Relaxed structures: amorphous Fe66B25Cr9

A learned potential made each cell by melting and quenching, and DFT then relaxed it at 0 K.

A cell of the glass, with its volume free (B24Cr9Fe64), relaxed in r2SCAN:
97
Lattice="10.0175 0 0 0 10.0175 0 0 0 10.0175" pbc="T T T"
Fe 7.792 1.348 0.019
B 8.08 7.766 0.135
Fe 2.604 6.337 0.272
Fe 9.328 9.428 0.331
Fe 2.047 8.682 0.373
Fe 4.573 9.741 0.755
Fe 5.353 5.279 0.898
Fe 9.987 7.128 0.855
Fe 2.591 1.187 1.109
Fe 0.103 1.889 1.124
Fe 7.078 9.195 1.349
Cr 3.905 3.188 1.397
Fe 1.667 3.683 1.389
B 8.254 2.751 1.547
Cr 4.507 7.5 1.546
Cr 6.097 1.601 1.705
Fe 9.349 4.649 1.694
B 1.214 5.668 1.672
Cr 7.265 6.796 1.985
Fe 0.796 9.81 2.112
Fe 7.111 4.207 2.335
Fe 8.474 0.795 2.375
Cr 3.339 5.573 2.688
Fe 1.765 7.477 2.701
Fe 3.136 9.533 2.726
B 10.006 6.341 2.805
Fe 9.171 8.312 3.076
Fe 4.233 1.596 3.339
Fe 5.12 3.837 3.294
B 3.888 7.657 3.543
Fe 5.52 9.133 3.45
Fe 1.562 1.884 3.586
Fe 9.217 2.872 3.637
Cr 1.223 4.778 3.636
Fe 5.545 6.228 3.672
B 7.508 9.531 3.68
Fe 8.453 5.508 3.916
Fe 6.826 1.555 4.053
Fe 9.215 0.348 4.589
B 2.926 0.531 4.594
Cr 1.246 9.194 4.564
Fe 7.417 7.64 4.706
B 3.623 8.973 4.653
Fe 0.326 6.703 4.844
B 5.086 2.7 5.034
Fe 7.037 3.895 4.987
Fe 3.61 4.36 5.041
B 1.697 3.391 5.162
Cr 2.737 6.945 5.189
Fe 4.951 0.574 5.576
B 1.738 5.13 5.661
Fe 3.15 2.104 5.816
Cr 9.743 4.16 5.806
Fe 5.01 7.981 5.774
B 6.456 2.177 6.039
Fe 5.711 5.66 5.962
Fe 7.114 9.777 5.964
Fe 8.486 2.012 6.141
Fe 9.221 8.281 6.214
Fe 0.834 1.632 6.267
Fe 8.251 5.873 6.427
B 1.348 8.059 6.384
Fe 2.874 9.565 6.492
B 9.153 0.169 6.787
Fe 4.938 3.293 7.189
Fe 1.928 3.822 7.238
Fe 0.844 6.25 7.208
Fe 6.868 7.565 7.212
Fe 3.515 5.597 7.276
B 4.233 1.144 7.415
Fe 7.503 3.683 7.527
B 9.917 3.221 7.756
B 4.88 7.184 7.797
Fe 6.472 1.367 7.902
B 3.148 2.351 7.988
B 9.261 4.885 7.967
Fe 2.78 7.737 7.969
Fe 5.06 9.333 8.012
Fe 0.618 9.122 8.076
Fe 5.913 5.359 8.374
Fe 7.867 9.36 8.409
Fe 9.537 1.305 8.47
Fe 9.053 7.138 8.513
Fe 2.766 0.34 8.745
B 1.069 7.243 9.092
Fe 1.494 2.523 9.178
Fe 3.607 4.19 9.233
B 4.378 6.356 9.328
Fe 0.775 5.082 9.443
Fe 4.631 1.725 9.461
B 6.224 0.048 9.607
Fe 9.008 3.441 9.65
Fe 6.134 7.67 9.581
B 3.976 8.126 9.576
B 0.995 0.494 9.819
Fe 7.815 5.556 9.828
Fe 6.337 3.382 9.861

A cell of the glass, with its volume free (B26Cr9Fe68), relaxed in r2SCAN:
103
Lattice="10.1958 0 0 0 10.1958 0 0 0 10.1958" pbc="T T T"
Fe 7.103 3.315 0.022
Fe 9.815 6.383 0.103
Fe 2.072 4.571 0.168
Fe 9.68 3.873 0.442
B 9.498 8.408 0.417
Fe 3.969 1.262 0.64
Fe 1.15 2.062 0.796
B 3.124 7.199 0.841
Fe 1.39 8.489 0.819
Fe 8.845 1.755 0.942
B 8.16 5.121 0.909
B 3.97 4.599 1.018
Fe 6.011 5.262 0.968
Fe 7.715 7.26 1.146
Fe 8.02 9.681 1.16
Fe 6.43 1.411 1.274
B 2.118 0.295 1.432
Fe 5.097 7.421 1.402
Fe 3.665 9.254 1.495
B 0.963 4.12 1.82
Fe 5.209 3.316 1.967
Fe 1.517 6.334 2.01
Cr 0.056 0.125 2.072
Fe 2.861 3.162 2.114
B 7.398 5.476 2.405
Fe 7.793 3.397 2.473
Fe 9.715 7.829 2.478
Fe 9.521 5.381 2.555
B 3.176 7.517 2.551
Cr 5.999 9.532 2.552
B 4.777 1.372 2.699
Fe 0.017 2.627 2.935
Cr 4.083 5.483 3.037
B 7.942 8.637 3.095
Fe 2.931 0.642 3.332
Fe 7.958 0.939 3.399
B 6.223 2.213 3.383
Fe 6.612 7.008 3.441
Fe 1.592 8.808 3.489
Fe 1.598 4.61 3.733
B 0.671 0.769 3.929
Fe 6.096 4.463 3.915
B 7.921 5.312 3.999
B 0.562 6.601 4.016
Fe 4.288 8.583 4.041
Cr 4.352 2.732 4.379
Cr 2.605 6.797 4.467
Cr 9.436 9.468 4.497
Cr 1.921 2.43 4.562
Fe 5.629 0.62 4.73
Fe 9.516 4.246 4.727
Fe 8.796 7.083 4.783
Fe 6.974 8.915 4.975
Fe 7.081 2.604 5.313
Fe 9.525 1.775 5.365
Fe 5.219 6.578 5.369
B 2.664 8.724 5.465
B 7.712 0.596 5.579
Fe 3.407 4.705 5.551
Fe 3.452 0.577 5.807
B 5.512 4.023 5.85
Fe 1.117 0.18 5.88
Fe 0.719 7.873 5.901
Fe 7.332 5.201 6.014
Fe 0.927 5.42 6.01
Fe 4.659 8.853 6.406
Fe 1.36 3.055 6.624
Fe 8.971 3.731 6.884
Fe 3.078 6.842 6.866
Fe 6.941 7.559 6.95
B 8.144 1.685 7.013
Cr 4.22 2.616 7.002
Fe 8.964 9.782 7.043
Fe 6.37 0.365 7.282
Fe 9.147 6.603 7.307
Fe 5.146 5.244 7.445
B 2.117 1.022 7.542
Fe 2.369 8.994 7.534
B 1.099 6.636 7.604
B 4.91 7.257 7.723
Cr 6.585 3.129 7.796
Fe 2.711 4.713 7.907
B 0.682 10.084 7.886
Fe 10.182 1.815 8.146
B 5.71 8.773 8.227
Fe 4.162 0.448 8.371
Fe 0.322 4.609 8.489
Fe 0.221 8.232 8.624
Fe 2.358 2.569 8.932
B 8.67 3.16 8.851
Fe 7.987 5.239 8.932
Fe 7.953 8.555 9.037
Fe 7.754 1.086 9.099
B 5.986 4.785 9.162
B 5.752 1.63 9.32
Fe 6.197 6.998 9.337
Fe 1.931 6.771 9.393
Fe 3.865 8.33 9.359
Fe 1.988 0.194 9.553
Fe 4.56 3.35 9.646
Fe 4.141 5.882 9.597
Fe 9.826 0.045 9.723
Fe 5.897 9.732 10.028

A cell of the glass, with its volume free (B24Cr9Fe64), relaxed in r2SCAN:
97
Lattice="9.9961 0 0 0 9.9961 0 0 0 9.9961" pbc="T T T"
Fe 7.979 8.808 0.021
B 3.603 1.22 0.1
B 9.21 2.295 0.106
Fe 7.45 1.111 0.166
Fe 5.377 2.454 0.166
Fe 5.331 4.8 0.166
Fe 7.328 6.06 0.308
Fe 3.163 3.339 0.409
Fe 5.226 7.449 0.409
Fe 9.275 4.574 0.534
B 1.882 7.345 0.543
Fe 9.542 7.04 0.64
Fe 3.043 9.32 0.834
Fe 0.861 3.057 1.061
Fe 9.947 0.516 1.202
B 6.196 9.064 1.22
Fe 1.398 5.562 1.499
B 3.692 4.994 1.583
B 6.561 2.074 1.753
B 9.113 8.656 1.816
Fe 5.012 0.648 1.884
Fe 2.556 1.437 2.037
B 8.456 5.716 2.047
Fe 7.162 4.057 2.116
Fe 1.192 8.459 2.139
Fe 7.572 0.101 2.324
Fe 8.773 2.3 2.285
Fe 3.132 6.946 2.434
Cr 7.395 7.558 2.367
Fe 4.779 3.281 2.454
Cr 5.551 5.828 2.601
Fe 2.442 3.815 2.762
B 0.85 2.448 2.995
Cr 9.819 6.8 3.135
Fe 5.134 8.435 3.065
Fe 9.883 4.322 3.396
Fe 2.974 9.499 3.364
Fe 0.753 0.51 3.716
Fe 6.702 1.899 3.671
Fe 9.083 8.944 3.792
B 7.931 3.504 4.047
Fe 7.775 5.582 4.049
B 8.437 0.792 4.21
B 3.774 3.908 4.261
B 6.457 7.158 4.333
Fe 4.393 1.557 4.4
Fe 1.954 5.472 4.401
Fe 6.74 9.506 4.7
Fe 9.604 2.375 4.764
Fe 2.022 2.638 4.764
Fe 5.881 3.797 4.803
B 4.513 9.41 4.805
Fe 4.563 5.843 4.872
Fe 3.188 7.709 4.943
Cr 0.822 7.829 4.938
B 9.755 5.89 5.05
Cr 2.293 0.044 5.63
Fe 8.235 7.472 5.633
Fe 7.337 1.829 5.948
Cr 9.55 0.151 6.028
Fe 8.38 4.171 5.978
Fe 5.495 7.916 6.016
B 3.375 1.74 6.328
B 5.108 2.296 6.344
Fe 3.512 3.863 6.313
Fe 0.748 4.435 6.329
Fe 6.631 5.825 6.327
Fe 4.906 0.272 6.606
B 0.225 6.582 6.632
B 9.321 2.308 6.751
Fe 2.59 6.098 6.855
B 3.582 8.251 6.905
Fe 1.383 2.028 7.038
Fe 1.546 8.228 7.13
Fe 7.162 9.524 7.29
Fe 5.73 3.882 7.483
B 0.961 0.092 7.651
Fe 9.285 8.25 7.825
Fe 4.733 6.206 7.874
Fe 8.633 5.717 7.991
B 4.913 8.495 7.985
Fe 6.37 1.664 8.056
Fe 3.028 0.046 8.179
Fe 3.874 2.24 8.251
Cr 6.872 7.495 8.27
Fe 9.122 0.896 8.432
Fe 9.67 3.45 8.405
Fe 1.942 3.975 8.491
B 3.953 4.31 8.484
B 6.615 5.337 8.528
Cr 0.871 6.195 8.771
Fe 3.141 7.836 8.947
Fe 7.48 3.549 9.296
Fe 1.513 1.462 9.45
Cr 0.814 8.95 9.536
Fe 5.223 9.885 9.462
Fe 3.133 5.747 9.774

A cell of the glass, with its volume free (B26Cr9Fe68), relaxed in r2SCAN:
103
Lattice="10.1926 0 0 0 10.1926 0 0 0 10.1926" pbc="T T T"
Fe 2.086 4.67 0.086
Fe 7.457 0.488 0.187
B 4.186 4.188 0.228
B 4.031 5.96 0.319
Fe 1.937 7.333 0.309
B 2.881 1.19 0.415
Fe 1.208 10.066 0.521
Fe 5.199 1.308 0.646
B 0.07 4.09 0.594
Fe 8.163 5.06 0.659
B 8.742 7.135 0.711
Fe 5.631 9.142 1.155
B 9.335 10.166 1.341
Cr 6.299 6.751 1.429
Fe 0.372 5.915 1.589
Fe 3.574 2.728 1.676
Fe 7.902 8.707 1.734
B 1.872 1.508 1.837
Fe 9.825 1.951 1.814
Fe 5.486 4.223 1.8
Fe 3.823 7.619 1.77
Cr 7.251 2.687 1.887
Cr 0.017 8.194 2.022
B 2.023 8.713 2.024
Fe 3.38 10.156 1.953
Fe 3.083 5.34 2.142
Fe 1.474 3.532 2.303
B 8.527 6.585 2.299
B 1.869 7.022 2.603
Cr 9.416 4.258 2.715
Fe 0.747 0.22 2.95
B 6.487 9.402 3.001
Fe 8.02 0.606 3.087
Fe 5.422 1.061 3.087
Fe 7.392 5.102 3.325
Fe 5.2 5.904 3.531
Fe 7.163 7.565 3.725
Fe 4.589 8.884 3.691
Fe 2.883 1.186 3.907
Fe 1.207 5.364 4.02
B 9.699 1.312 4.108
Fe 1.629 8.533 4.1
Fe 5.824 3.357 4.202
Fe 3.36 3.763 4.178
Fe 8.279 2.81 4.3
Cr 9.445 6.685 4.269
Fe 9.291 9.184 4.346
Fe 3.195 6.591 4.488
Fe 0.713 2.966 4.689
B 6.743 1.499 4.855
B 9.36 4.521 4.874
Fe 6.563 9.61 5.022
Fe 5.502 7.373 5.411
Fe 0.97 0.7 5.509
Fe 4.753 1.15 5.55
B 2.586 2.248 5.678
Fe 3.282 8.912 5.748
Fe 8.577 0.867 5.807
Fe 4.855 5.037 5.823
Fe 7.47 5.209 5.798
Fe 1.402 7.131 6.069
Fe 8.016 7.871 6.14
Fe 2.232 4.611 6.243
B 9.618 9.414 6.407
Fe 6.641 2.886 6.5
B 1.205 9.154 6.517
B 6.662 0.783 6.604
Fe 9.326 3.145 6.572
Fe 9.857 5.558 6.643
Fe 4.121 3.069 6.964
Fe 3.72 6.928 7.034
Fe 3.017 0.557 7.173
Fe 5.695 8.932 7.313
Fe 1.497 2.336 7.438
Fe 6.193 6.473 7.535
B 5.88 4.447 7.585
B 8.324 6.504 7.686
Fe 9.96 7.9 7.683
B 3.797 8.843 7.809
Fe 7.899 9.66 7.888
Fe 0.25 0.285 8.041
Cr 5.439 1.073 8.247
Fe 7.946 1.771 8.174
B 2.316 3.978 8.28
Fe 7.933 4.571 8.281
Fe 1.794 6.123 8.259
B 9.876 2.171 8.512
Fe 4.049 5.007 8.477
Fe 1.917 8.657 8.473
Cr 0.251 4.168 8.577
B 2.158 0.79 9.013
Fe 3.479 2.531 9.216
Fe 4.715 7.58 9.35
Fe 7.417 7.685 9.271
B 6.046 9.475 9.338
Cr 6.125 3.027 9.38
Fe 9.804 6.243 9.374
Fe 6.012 5.357 9.701
Fe 3.766 9.763 9.663
B 9.511 0.908 9.851
Cr 9.527 8.83 9.896
Fe 1.11 2.323 10.088
Fe 8.731 2.899 10.083
